Relaxed structures from a DFT study of RhF3 (R-3c)

They can include metastable forms and reference structures, such as a clean host or a free molecule. Learned potentials proposed many of the starting structures, and made any amorphous part.

A crystal (RhF3), relaxed in rev-vdW-DF2:
{"group": "R-3c", "cell": {"a": 4.898, "c": 13.666}, "sites": [["F", "18e", 0, 0.3316, 0.75], ["Rh", "6b", 0, 0, 0]]}
